Relaxed structures from a DFT study of Ru substituting for Co at the coincidence interface of Si-terminated CoSi2(111) with β-Si3N4(0001)

They can include metastable forms and reference structures, such as a clean host or a free molecule. Learned potentials proposed many of the starting structures, and made any amorphous part.

A periodic cell (Co31RuSi64), relaxed in r2SCAN:
96
Lattice="10.6311 0 0 0 10.6311 0 0 0 10.6311" pbc="T T T"
Ru 5.306 2.412 0
Co 2.666 2.682 0
Co 7.945 2.678 0.001
Co 5.305 5.19 0
Co 10.619 5.321 0.001
Co 2.686 7.97 0.001
Co 7.924 7.97 0
Co 10.623 10.628 0
Si 1.302 1.328 1.324
Si 9.308 1.326 1.327
Si 1.301 3.99 1.337
Si 9.308 3.986 1.334
Si 1.319 6.649 1.323
Si 3.975 6.61 1.332
Si 6.634 6.605 1.328
Si 9.289 6.653 1.326
Si 1.305 9.276 1.326
Si 3.99 9.277 1.315
Si 6.621 9.281 1.319
Si 9.305 9.273 1.321
Si 6.72 4.05 1.416
Si 3.889 4.051 1.419
Si 3.839 1.344 1.467
Si 6.768 1.338 1.464
Co 5.304 2.679 2.64
Co 5.305 7.97 2.62
Co 2.671 10.585 2.636
Co 7.942 10.583 2.638
Co 10.62 2.635 2.657
Co 2.609 5.338 2.696
Co 7.998 5.335 2.694
Co 10.62 7.971 2.658
Si 1.324 1.3 3.985
Si 3.981 1.327 4.005
Si 6.628 1.328 4.006
Si 9.287 1.298 3.98
Si 1.312 3.962 3.992
Si 3.97 3.99 4.004
Si 6.639 3.986 4.002
Si 9.297 3.966 3.996
Si 3.983 6.649 3.984
Si 1.296 6.659 4.01
Si 6.628 6.653 3.987
Si 9.312 6.654 4.007
Si 1.322 9.296 3.983
Si 3.981 9.276 4.001
Si 6.628 9.273 3.998
Si 9.289 9.297 3.987
Co 2.649 2.637 5.317
Co 7.96 2.635 5.316
Co 5.306 5.32 5.315
Co 10.62 5.296 5.316
Co 2.648 7.971 5.316
Co 7.962 7.97 5.316
Co 5.305 10.628 5.316
Co 10.62 10.62 5.316
Si 1.324 1.298 6.648
Si 3.98 1.329 6.628
Si 6.63 1.326 6.626
Si 1.311 3.967 6.641
Si 3.971 3.989 6.627
Si 6.638 3.99 6.63
Si 9.299 3.961 6.636
Si 6.629 6.648 6.644
Si 1.298 6.655 6.622
Si 3.981 6.652 6.646
Si 9.312 6.659 6.625
Si 1.321 9.297 6.649
Si 3.984 9.273 6.631
Si 6.628 9.275 6.633
Si 9.288 9.295 6.647
Si 9.286 1.3 6.652
Co 2.611 5.338 7.937
Co 8.001 5.337 7.936
Co 10.622 2.636 7.976
Co 5.304 2.681 7.992
Co 5.305 7.967 8.011
Co 10.621 7.971 7.974
Co 2.671 10.584 7.995
Co 7.94 10.584 7.997
Si 3.841 1.343 9.166
Si 6.77 1.344 9.165
Si 6.723 4.049 9.214
Si 3.889 4.052 9.216
Si 1.301 1.328 9.308
Si 9.31 1.325 9.305
Si 1.302 3.989 9.296
Si 9.307 3.988 9.298
Si 3.976 6.606 9.3
Si 6.633 6.608 9.303
Si 9.291 6.649 9.306
Si 1.318 6.653 9.31
Si 1.308 9.273 9.306
Si 3.99 9.28 9.316
Si 6.621 9.274 9.312
Si 9.304 9.276 9.309

A periodic cell (Co19N32RuSi64), relaxed in r2SCAN with the first 26 atoms held:
116
Lattice="7.5171 0 0 -3.7586 6.51 0 3.7586 -2.17 27.2728" pbc="T T T"
Si 3.755 2.171 0.519
Si 0.167 2.176 0.615
Si -1.964 5.275 0.615
Si 1.785 5.571 0.615
Si 9.728 -1.459 23.218
Si 5.142 -1.187 23.218
Si 7.67 2.648 23.218
N -0.004 4.341 23.22
N 2.367 0.247 23.263
N 6.115 1.931 23.263
N 2.783 4.335 23.263
N 8.937 -1.884 24.659
N 5.17 -0.29 24.659
N 8.434 2.176 24.659
Si 2.268 1.125 24.775
Si 5.404 1.406 24.775
N 3.755 2.171 24.774
Si 3.593 3.982 24.775
Si 9.295 -1.256 26.278
Si 5.535 -0.913 26.278
Si 7.711 2.172 26.278
Si 3.755 2.171 26.638
Co 7.246 -2.151 27.038
Co 9.51 0.845 27.038
Co 5.784 1.308 27.038
Co -0.004 4.341 27.212
Si 3.699 0.014 2.104
Si 5.643 3.2 2.104
Si 1.915 3.289 2.106
Si 7.51 -0.002 2.196
Co 0.044 2.178 2.867
Co 3.755 2.168 2.867
Co -1.903 5.378 2.869
Co 1.843 5.462 2.869
Si -0.004 4.341 3.639
Si 1.892 1.063 3.651
Si 5.648 1.11 3.651
Si 3.728 4.338 3.651
Si -0.007 2.163 5.174
Si 3.751 2.166 5.175
Si -1.888 5.421 5.175
Si 1.873 5.422 5.175
Co 1.87 1.088 5.94
Co 5.625 1.076 5.94
Co -0.008 4.335 5.927
Co 3.757 4.334 5.941
Si 3.74 -0.009 6.706
Si 7.509 -0.003 6.71
Si 5.638 3.243 6.707
Si 1.873 3.262 6.708
Si 5.602 1.041 8.219
Si 1.852 1.122 8.22
Si -0.007 4.333 8.219
Si 3.798 4.33 8.22
Co 3.667 -0.023 9.022
Co 7.51 -0.003 9.02
Co 5.688 3.184 9.024
Co 1.903 3.333 9.023
Si 3.753 2.165 9.694
Si 0.095 2.144 9.774
Si -1.957 5.348 9.772
Si 1.847 5.518 9.772
Si 3.494 -0.08 11.241
Si 5.825 3.066 11.245
Si 1.937 3.509 11.243
Si 7.51 -0.003 11.338
Ru 3.753 2.162 12.08
Co 5.458 -0.746 12.168
Co 0.376 2.147 12.169
Co 5.425 5.104 12.168
Si -0.005 4.337 12.567
Si 1.904 0.742 12.932
Si 5.913 1.28 12.933
Si 3.444 4.479 12.929
Si 5.205 -1.091 14.427
Si 0.205 2.542 14.428
N -0.004 4.339 14.431
Si 5.852 5.056 14.427
N 2.33 0.243 14.555
N 6.134 1.898 14.555
N 2.799 4.365 14.553
N 5.128 -0.226 15.938
N 0.994 2.177 15.939
N 3.754 2.169 15.941
N 5.141 4.556 15.939
Si 2.378 1.172 15.976
Si 5.306 1.476 15.976
Si 3.579 3.86 15.975
Si 5.128 -1.15 17.398
N 2.354 0.22 17.418
N 6.143 1.931 17.418
Si 0.192 2.639 17.398
N -0.004 4.339 17.375
N 2.766 4.358 17.418
Si 5.942 5.019 17.398
N 5.151 -0.217 18.858
Si 2.382 1.143 18.879
Si 5.33 1.494 18.879
N 0.989 2.154 18.858
N 3.754 2.17 18.872
Si 3.551 3.872 18.879
N 5.123 4.572 18.858
Si 9.697 -1.493 20.317
Si 5.128 -1.145 20.317
N 2.359 0.219 20.338
N 6.142 1.937 20.337
Si 7.714 2.638 20.317
N -0.004 4.34 20.305
N 2.762 4.354 20.337
N 5.157 -0.226 21.777
Si 2.376 1.157 21.8
Si 5.322 1.483 21.8
N 0.978 2.154 21.777
N 3.755 2.171 21.805
Si 3.567 3.871 21.8
N 5.129 4.584 21.777

A periodic cell (Co19N32RuSi64), relaxed in r2SCAN with the first 26 atoms held:
116
Lattice="7.5171 0 0 -3.7586 6.51 0 3.7586 -2.17 27.2728" pbc="T T T"
Si 3.755 2.171 0.519
Si 0.167 2.176 0.615
Si -1.964 5.275 0.615
Si 1.785 5.571 0.615
Si 9.728 -1.459 23.218
Si 5.142 -1.187 23.218
Si 7.67 2.648 23.218
N -0.004 4.341 23.22
N 2.367 0.247 23.263
N 6.115 1.931 23.263
N 2.783 4.335 23.263
N 8.937 -1.884 24.659
N 5.17 -0.29 24.659
N 8.434 2.176 24.659
Si 2.268 1.125 24.775
Si 5.404 1.406 24.775
N 3.755 2.171 24.774
Si 3.593 3.982 24.775
Si 9.295 -1.256 26.278
Si 5.535 -0.913 26.278
Si 7.711 2.172 26.278
Si 3.755 2.171 26.638
Co 7.246 -2.151 27.038
Co 9.51 0.845 27.038
Co 5.784 1.308 27.038
Co -0.004 4.341 27.212
Si 3.66 -0.016 2.106
Si 5.592 3.175 2.106
Si 1.874 3.263 2.109
Si 7.457 -0.033 2.198
Co -0.005 2.147 2.857
Co 3.7 2.137 2.874
Co -1.956 5.347 2.864
Co 1.792 5.424 2.879
Si 1.831 1.024 3.648
Si -0.066 4.301 3.639
Si 5.592 1.076 3.651
Si 3.672 4.303 3.672
Si -0.101 2.103 5.159
Si 3.654 2.113 5.177
Si -1.985 5.354 5.161
Si 1.779 5.361 5.18
Co 1.748 1.006 5.938
Co 5.541 1.026 5.942
Co -0.126 4.257 5.935
Co 3.67 4.287 5.978
Si 3.645 -0.07 6.629
Si 1.768 3.185 6.673
Si 7.385 -0.068 6.763
Si 5.52 3.166 6.753
Si 1.661 1.002 8.219
Si 5.465 0.965 8.217
Si -0.172 4.185 8.223
Si 3.651 4.263 8.264
Co 3.505 -0.149 8.885
Co 1.753 3.179 8.946
Co 7.309 -0.068 9.186
Co 5.508 3.076 9.158
Si 3.558 2.019 9.581
Si 1.645 5.313 9.6
Si -2.061 5.298 9.793
Si -0.012 2.11 9.861
Si 3.47 -0.043 11.126
Si 2.054 3.314 11.227
Si 5.846 3.197 11.387
Si 7.76 0.128 11.483
Co 3.934 2.063 11.819
Ru 5.579 -0.637 12.002
Co 0.362 2.249 12.207
Co 5.585 5.262 12.164
Si 0.084 4.401 12.568
Si 3.658 4.284 12.838
Si 2.136 1.045 12.911
Si 5.858 1.439 13.021
Si 5.359 -1.046 14.392
N 0.104 4.44 14.426
Si -1.559 5.19 14.41
N 2.428 0.375 14.528
Si 0.268 2.635 14.455
N 2.915 4.351 14.47
N 6.188 2.034 14.617
N 5.26 -0.184 15.917
Si 3.669 3.916 15.939
N 5.215 4.659 15.907
Si 2.446 1.247 15.985
Si 5.38 1.525 16.008
N 1.056 2.241 15.958
N 3.835 2.224 15.982
Si 5.2 -1.111 17.377
N 2.416 0.274 17.417
Si 0.249 2.692 17.414
N 0.055 4.393 17.373
N 2.834 4.396 17.388
Si 6.001 5.077 17.387
N 6.204 1.979 17.45
N 5.167 4.612 18.84
N 5.199 -0.188 18.85
Si 2.428 1.18 18.887
Si 5.375 1.524 18.89
N 1.038 2.193 18.874
N 3.801 2.203 18.886
Si 3.598 3.905 18.86
Si 9.724 -1.47 20.313
Si 5.157 -1.126 20.305
N 2.388 0.24 20.338
Si 7.743 2.66 20.326
N 0.022 4.361 20.306
N 2.793 4.377 20.322
N 6.173 1.956 20.354
N 5.171 -0.22 21.776
Si 2.391 1.168 21.805
Si 5.333 1.489 21.798
N 0.996 2.167 21.787
N 3.768 2.182 21.81
Si 3.578 3.883 21.792
N 5.141 4.597 21.768

A slab (Co19N32RuSi64), relaxed in r2SCAN with the first 26 atoms held:
116
Lattice="7.5171 0 0 -3.7586 6.51 0 0 0 38.84" pbc="T T F"
Si 0.153 2.648 15.513
N -0.004 4.341 15.516
Si -1.548 5.051 15.513
Si 1.383 5.323 15.513
N 2.367 0.247 15.559
N 6.115 1.93 15.559
N 2.783 4.335 15.559
N 0.917 2.176 16.954
N -2.339 4.626 16.954
N 1.41 6.22 16.954
Si 2.268 1.125 17.071
Si 5.404 1.406 17.071
N 3.755 2.171 17.07
Si 3.593 3.981 17.071
Si 0.194 2.171 18.574
Si -1.982 5.254 18.574
Si 1.775 5.597 18.574
Si 3.755 2.171 18.934
Co 1.993 0.845 19.334
Co 5.784 1.308 19.334
Co 3.487 4.359 19.334
Co -0.004 4.341 19.508
Si 7.513 0.001 20.088
Si 3.926 0.006 20.184
Si 1.795 3.105 20.184
Si 5.544 3.401 20.184
N -0.004 4.341 6.492
N 2.315 0.265 6.72
N 6.125 1.877 6.72
N 2.824 4.37 6.72
Si -0.029 2.671 6.974
Si -1.437 5.198 6.974
Si 1.456 5.154 6.974
Si 2.369 1.163 8.14
Si 5.321 1.474 8.14
Si 3.575 3.875 8.14
N 3.755 2.171 8.181
N 1.012 2.252 8.24
N -2.32 4.505 8.24
N 1.297 6.265 8.24
N 2.315 0.242 9.669
N 6.146 1.888 9.669
Si 0.178 2.627 9.72
N -0.004 4.341 9.674
N 2.804 4.383 9.669
Si -1.579 5.04 9.72
Si 1.39 5.355 9.72
Si 2.382 1.146 11.14
Si 5.329 1.494 11.14
N 3.755 2.171 11.144
Si 3.554 3.872 11.14
N 0.991 2.162 11.162
N -2.388 4.569 11.162
N 1.386 6.292 11.161
N 2.36 0.224 12.617
N 6.138 1.936 12.616
Si 0.192 2.638 12.616
N -0.004 4.341 12.606
N 2.767 4.352 12.616
Si -1.577 5.023 12.616
Si 1.374 5.362 12.616
Si 2.376 1.156 14.086
Si 5.323 1.484 14.085
N 0.975 2.151 14.073
N 3.755 2.171 14.097
Si 3.565 3.872 14.086
N -2.389 4.588 14.073
N 1.403 6.283 14.073
Si 1.885 1.033 21.672
Si 5.676 1.133 21.671
Si 3.698 4.364 21.671
Si -0.005 4.348 21.768
Co 3.807 0.014 22.447
Co 7.51 0.005 22.445
Co 1.855 3.208 22.443
Co 5.599 3.304 22.446
Si -0.038 2.17 23.227
Si 3.754 2.174 23.222
Si 1.893 5.401 23.227
Si -1.872 5.459 23.228
Si 3.761 0.012 24.759
Si 7.511 0.01 24.758
Si 1.869 3.255 24.757
Si 5.625 3.273 24.759
Co -0.015 2.18 25.515
Co 3.751 2.181 25.521
Co -1.881 5.444 25.516
Co 1.876 5.427 25.514
Si 1.869 1.1 26.293
Si 5.631 1.09 26.292
Si -0.006 4.352 26.282
Si 3.756 4.354 26.291
Si -0.011 2.18 27.817
Si 3.75 2.186 27.826
Si -1.89 5.448 27.818
Si 1.879 5.443 27.816
Co 1.86 1.098 28.599
Co 5.637 1.09 28.6
Co -0.007 4.354 28.577
Co 3.756 4.365 28.598
Si -0.007 0.012 29.441
Si 3.747 0.009 29.369
Si -1.882 3.266 29.368
Si 1.871 3.273 29.366
Si 1.899 1.132 30.873
Si 5.597 1.122 30.873
Si 3.757 4.325 30.871
Si -0.008 4.362 30.869
Co 3.743 0.028 31.664
Co 1.881 3.28 31.661
Co 5.628 3.267 31.662
Ru -0.007 0.018 31.917
Si 3.751 2.187 32.327
Si -0.001 2.328 32.411
Si -1.763 5.362 32.414
Si 1.74 5.376 32.414
